Relaxed structures from a DFT study of Sb on As's site in In3AlAs4 (P-43m)

They can include metastable forms and reference structures, such as a clean host or a free molecule. Learned potentials proposed many of the starting structures, and made any amorphous part.

A periodic cell (Al6As23In18Sb), relaxed in r2SCAN+rVV10:
48
Lattice="-5.9727 -5.9727 5.9727 -5.9727 5.9727 5.9727 -5.9727 0 -11.9455" pbc="T T T"
As -7.409 1.425 -7.391
In -8.875 -2.911 -6.032
Al -11.938 -0.005 -5.969
Al -5.949 0.011 -5.976
In -8.958 2.974 -5.958
Sb -10.502 -4.546 -4.53
As -7.364 -1.402 -4.532
As -10.507 1.417 -4.54
As -4.522 1.424 -4.548
In -14.928 0.018 -2.968
In -8.952 -0.001 -2.984
In -2.985 -0.019 -3.005
In -11.922 2.979 -2.995
In -5.944 2.961 -2.976
In -11.993 -2.903 -2.907
As -10.496 -1.398 -1.389
As -4.531 -1.439 -1.43
As -13.338 1.427 -1.434
As -7.395 1.42 -1.427
As -10.507 4.507 -1.4
In -8.946 -2.988 0.008
Al -11.935 0.01 0.037
Al -5.968 -0.016 -0.009
In -8.956 2.952 0.021
As -13.344 -1.466 1.44
As -7.391 -1.432 1.436
As -4.535 1.415 1.403
As -7.394 4.515 1.433
As -10.505 1.419 1.466
In -5.961 -2.984 2.993
In -8.945 -0.016 3.002
In -2.976 0.017 2.964
In -5.962 2.947 2.968
In -11.937 2.985 2.991
In -14.844 -0.069 3.075
As -7.42 -4.549 4.514
As -4.53 -1.404 4.522
As -7.395 1.421 4.547
As -4.531 4.5 4.512
As -10.505 -1.44 4.553
As -13.332 1.431 4.581
Al -6.049 5.875 5.887
In -8.945 -2.992 5.978
Al -11.928 -0.02 5.999
In -8.976 2.954 5.975
As -7.417 -1.409 7.409
As -10.52 1.417 7.423
As -7.425 4.502 7.404

A periodic cell (Al6As23In18Sb, charge -2), relaxed in r2SCAN+rVV10:
48
Lattice="-5.9727 -5.9727 5.9727 -5.9727 5.9727 5.9727 -5.9727 0 -11.9455" pbc="T T T"
In -8.934 0.004 -8.962
As -10.508 -1.413 -7.407
As -7.413 1.476 -7.434
Al -11.926 -5.953 -5.99
Al -11.941 0.019 -5.973
Al -6 0.038 -5.993
In -9.003 2.989 -6.036
In -9.001 -3.014 -5.949
As -7.417 -1.385 -4.592
As -13.362 -1.422 -4.55
As -10.501 1.435 -4.544
As -4.529 1.422 -4.548
Sb -10.223 -4.842 -4.277
In -11.885 -3.007 -3.053
In -11.973 3.015 -3.053
In -5.983 -2.898 -3.025
In -14.917 0.013 -2.983
In -8.936 -0.016 -2.967
In -2.945 0.014 -2.987
As -4.527 -1.395 -1.453
As -13.375 1.484 -1.475
As -7.385 -4.343 -1.39
As -10.553 -1.384 -1.443
As -7.417 1.445 -1.42
As -10.629 4.547 -1.434
In -9.01 -2.897 0.022
Al -11.974 0.025 -0.047
Al -5.993 -0.002 -0.026
In -9.082 2.963 0.011
As -13.389 -1.427 1.279
As -1.468 -1.423 1.364
As -4.537 1.415 1.412
As -7.449 4.522 1.406
As -7.407 -1.393 1.456
As -10.563 1.382 1.484
In -11.977 -2.956 2.926
In -5.995 2.978 2.933
In -5.942 -2.972 2.961
In -8.954 -0.002 3.04
In -14.104 -0.798 3.798
As -7.371 -4.51 4.532
As -10.524 -1.441 4.545
As -4.584 4.538 4.478
As -7.399 1.459 4.556
Al -12.033 0.01 5.901
In -8.948 -2.979 5.965
In -9.013 2.971 5.97
As -10.537 1.386 7.387

A periodic cell (Al12As47In36Sb), relaxed in r2SCAN+rVV10:
96
Lattice="5.9727 11.9455 5.9727 5.9727 5.9727 -11.9455 -5.9727 11.9455 -5.9727" pbc="T T T"
In 0.005 14.934 -14.936
As 1.429 16.473 -13.353
Al 0.002 11.947 -11.951
In 2.987 8.959 -11.944
In 2.993 14.922 -11.936
Al 0.002 17.923 -11.946
In 2.986 20.909 -11.937
As 4.521 10.545 -10.518
As 1.426 13.374 -10.525
As -1.427 16.495 -10.524
As 4.549 16.491 -10.518
As 1.428 19.349 -10.516
As 4.547 22.471 -10.516
In 2.986 5.98 -8.963
In -0.002 8.963 -8.96
In -2.987 11.953 -8.963
In 2.97 11.963 -8.954
In 0.014 14.941 -8.98
In 5.971 14.931 -8.957
In 2.994 17.925 -8.963
In 5.975 20.911 -8.96
In 2.988 23.895 -8.958
In 5.906 9.049 -8.874
As 4.521 7.406 -7.379
As 1.424 10.522 -7.401
As 7.41 10.558 -7.364
As -1.403 13.378 -7.427
As 4.541 13.379 -7.397
As 1.436 16.493 -7.411
As 7.397 16.489 -7.402
As 4.551 19.352 -7.404
As 1.431 22.468 -7.4
As 7.403 22.465 -7.402
As 4.547 25.323 -7.404
In 2.989 2.99 -5.977
Al -0.002 5.975 -5.974
In -2.987 8.961 -5.97
In 2.969 8.967 -5.961
Al 0.002 11.95 -5.972
Al 5.961 11.961 -5.951
In 2.987 14.94 -5.971
In 8.934 14.908 -5.978
In -2.9 15.02 -6.042
Al 0.024 17.934 -5.987
Al 5.975 17.92 -5.974
In 2.999 20.916 -5.978
As 1.448 19.349 -4.561
As 1.422 7.402 -4.548
As -1.406 10.501 -4.546
As 4.536 10.521 -4.539
Sb -4.541 13.385 -4.54
As 1.43 13.377 -4.546
As 7.386 13.376 -4.526
As -1.39 16.53 -4.54
As 4.548 16.495 -4.545
As 10.484 16.459 -4.548
As 7.399 19.351 -4.544
As 4.55 22.471 -4.546
In 0.005 2.987 -2.989
In -2.984 5.974 -2.987
In 2.994 5.99 -3.005
In 0.011 8.95 -2.982
In 5.976 8.968 -2.988
In 2.985 11.953 -2.981
In 0.009 14.937 -2.989
In 5.97 14.944 -2.976
In 2.99 17.922 -2.988
In -0.003 20.881 -3.014
In -2.905 11.888 -2.906
As 1.43 4.572 -1.454
As 1.428 22.43 -1.465
As -1.427 7.402 -1.429
As 4.55 7.406 -1.434
As 1.431 10.518 -1.425
As -1.395 13.39 -1.397
As 4.544 13.379 -1.424
As 1.432 16.497 -1.428
As 7.403 16.498 -1.426
As -1.428 19.346 -1.431
As 4.544 19.35 -1.429
Al 0.001 5.976 -0.001
In 2.99 8.958 -0.004
Al 0.014 11.945 0.012
Al 5.974 11.948 -0.001
In 2.988 14.938 0
Al 0.002 17.922 -0.001
As 1.426 7.405 1.425
As 4.546 10.517 1.421
As 1.428 13.381 1.427
As 7.403 13.378 1.424
As 4.546 16.492 1.427
As 1.431 19.348 1.429
In 2.984 5.98 2.981
In 2.969 11.94 2.967
As 4.515 13.374 4.512
Al 5.887 11.856 5.883

A periodic cell (Al6As23In18Sb), relaxed in HSE06:
48
Lattice="-5.9727 -5.9727 5.9727 -5.9727 5.9727 5.9727 -5.9727 0 -11.9455" pbc="T T T"
As -7.409 1.425 -7.391
In -8.875 -2.911 -6.032
Al -11.938 -0.005 -5.969
Al -5.949 0.011 -5.976
In -8.958 2.974 -5.958
Sb -10.502 -4.546 -4.53
As -7.364 -1.402 -4.532
As -10.507 1.417 -4.54
As -4.522 1.424 -4.548
In -14.928 0.018 -2.968
In -8.952 -0.001 -2.984
In -2.985 -0.019 -3.005
In -11.922 2.979 -2.995
In -5.944 2.961 -2.976
In -11.993 -2.903 -2.907
As -10.496 -1.398 -1.389
As -4.531 -1.439 -1.43
As -13.338 1.427 -1.434
As -7.395 1.42 -1.427
As -10.507 4.507 -1.4
In -8.946 -2.988 0.008
Al -11.935 0.01 0.037
Al -5.968 -0.016 -0.009
In -8.956 2.952 0.021
As -13.344 -1.466 1.44
As -7.391 -1.432 1.436
As -4.535 1.415 1.403
As -7.394 4.515 1.433
As -10.505 1.419 1.466
In -5.961 -2.984 2.993
In -8.945 -0.016 3.002
In -2.976 0.017 2.964
In -5.962 2.947 2.968
In -11.937 2.985 2.991
In -14.844 -0.069 3.075
As -7.42 -4.549 4.514
As -4.53 -1.404 4.522
As -7.395 1.421 4.547
As -4.531 4.5 4.512
As -10.505 -1.44 4.553
As -13.332 1.431 4.581
Al -6.049 5.875 5.887
In -8.945 -2.992 5.978
Al -11.928 -0.02 5.999
In -8.976 2.954 5.975
As -7.417 -1.409 7.409
As -10.52 1.417 7.423
As -7.425 4.502 7.404

A periodic cell (Al6As23In18Sb, charge -2), relaxed in HSE06:
48
Lattice="-5.9727 -5.9727 5.9727 -5.9727 5.9727 5.9727 -5.9727 0 -11.9455" pbc="T T T"
In -8.935 0.01 -8.974
As -10.499 -1.41 -7.412
As -7.41 1.475 -7.442
Al -11.918 -5.935 -5.978
Al -11.941 0.014 -5.972
Al -6.003 0.036 -5.991
In -8.996 2.988 -6.028
In -9.013 -3.021 -5.939
As -7.424 -1.394 -4.592
As -4.531 1.429 -4.551
As -13.364 -1.418 -4.534
As -10.502 1.435 -4.543
Sb -10.217 -4.855 -4.269
In -11.876 -3.015 -3.057
In -5.981 -2.898 -3.023
In -14.929 0.022 -2.982
In -8.94 -0.019 -2.973
In -2.952 0.012 -3
In -11.975 3.01 -3.045
As -4.518 -1.399 -1.45
As -13.385 1.481 -1.465
As -7.389 -4.345 -1.398
As -10.551 -1.391 -1.449
As -7.419 1.449 -1.428
As -10.636 4.55 -1.44
In -9.005 -2.898 0.02
Al -11.967 0.026 -0.044
Al -5.996 -0.004 -0.031
In -9.074 2.975 -0.002
As -13.388 -1.423 1.28
As -1.458 -1.42 1.367
As -4.538 1.42 1.402
As -7.443 4.513 1.408
As -7.405 -1.396 1.462
As -10.555 1.396 1.479
In -11.98 -2.951 2.926
In -5.982 2.98 2.943
In -5.945 -2.975 2.97
In -8.962 -0.003 3.035
In -14.119 -0.789 3.784
As -7.383 -4.522 4.528
As -10.524 -1.448 4.545
As -4.578 4.544 4.495
As -7.4 1.456 4.551
Al -12.04 0.005 5.895
In -8.939 -2.976 5.967
In -9.005 2.969 5.978
As -10.545 1.39 7.388

A periodic cell (Al6As23In18Sb), relaxed in DD-RSH-CAM:
48
Lattice="-5.9727 -5.9727 5.9727 -5.9727 5.9727 5.9727 -5.9727 0 -11.9455" pbc="T T T"
As -7.409 1.425 -7.391
In -8.875 -2.911 -6.032
Al -11.938 -0.005 -5.969
Al -5.949 0.011 -5.976
In -8.958 2.974 -5.958
Sb -10.502 -4.546 -4.53
As -7.364 -1.402 -4.532
As -10.507 1.417 -4.54
As -4.522 1.424 -4.548
In -14.928 0.018 -2.968
In -8.952 -0.001 -2.984
In -2.985 -0.019 -3.005
In -11.922 2.979 -2.995
In -5.944 2.961 -2.976
In -11.993 -2.903 -2.907
As -10.496 -1.398 -1.389
As -4.531 -1.439 -1.43
As -13.338 1.427 -1.434
As -7.395 1.42 -1.427
As -10.507 4.507 -1.4
In -8.946 -2.988 0.008
Al -11.935 0.01 0.037
Al -5.968 -0.016 -0.009
In -8.956 2.952 0.021
As -13.344 -1.466 1.44
As -7.391 -1.432 1.436
As -4.535 1.415 1.403
As -7.394 4.515 1.433
As -10.505 1.419 1.466
In -5.961 -2.984 2.993
In -8.945 -0.016 3.002
In -2.976 0.017 2.964
In -5.962 2.947 2.968
In -11.937 2.985 2.991
In -14.844 -0.069 3.075
As -7.42 -4.549 4.514
As -4.53 -1.404 4.522
As -7.395 1.421 4.547
As -4.531 4.5 4.512
As -10.505 -1.44 4.553
As -13.332 1.431 4.581
Al -6.049 5.875 5.887
In -8.945 -2.992 5.978
Al -11.928 -0.02 5.999
In -8.976 2.954 5.975
As -7.417 -1.409 7.409
As -10.52 1.417 7.423
As -7.425 4.502 7.404

A periodic cell (Al6As23In18Sb, charge -2), relaxed in DD-RSH-CAM:
48
Lattice="-5.9727 -5.9727 5.9727 -5.9727 5.9727 5.9727 -5.9727 0 -11.9455" pbc="T T T"
In -8.933 0.012 -8.973
As -10.5 -1.407 -7.408
As -7.406 1.478 -7.441
Al -11.91 -5.927 -5.972
Al -11.941 0.015 -5.972
Al -6.003 0.039 -5.992
In -9.001 2.988 -6.028
In -9.02 -3.027 -5.933
As -7.424 -1.392 -4.6
As -4.533 1.423 -4.552
As -13.36 -1.416 -4.535
As -10.503 1.429 -4.542
Sb -10.2 -4.881 -4.251
In -11.87 -3.021 -3.065
In -5.981 -2.896 -3.028
In -14.927 0.024 -2.98
In -8.938 -0.023 -2.971
In -2.949 0.011 -2.999
In -11.975 3.011 -3.05
As -13.383 1.484 -1.46
As -7.391 -4.346 -1.399
As -10.559 -1.39 -1.448
As -4.52 -1.399 -1.448
As -7.416 1.45 -1.426
As -10.639 4.558 -1.445
In -9.01 -2.896 0.021
Al -11.969 0.029 -0.044
Al -5.997 -0.006 -0.033
In -9.079 2.976 -0.004
As -13.393 -1.415 1.278
As -1.453 -1.412 1.361
As -4.541 1.415 1.398
As -7.442 4.514 1.4
As -7.402 -1.395 1.459
As -10.556 1.39 1.479
In -11.981 -2.951 2.922
In -5.981 2.98 2.941
In -5.943 -2.975 2.971
In -8.96 -0.006 3.038
In -14.125 -0.784 3.779
As -7.377 -4.524 4.533
As -10.531 -1.446 4.548
As -4.582 4.55 4.498
As -7.396 1.455 4.554
Al -12.041 0.008 5.894
In -8.939 -2.976 5.967
In -9.005 2.968 5.981
As -10.548 1.386 7.387
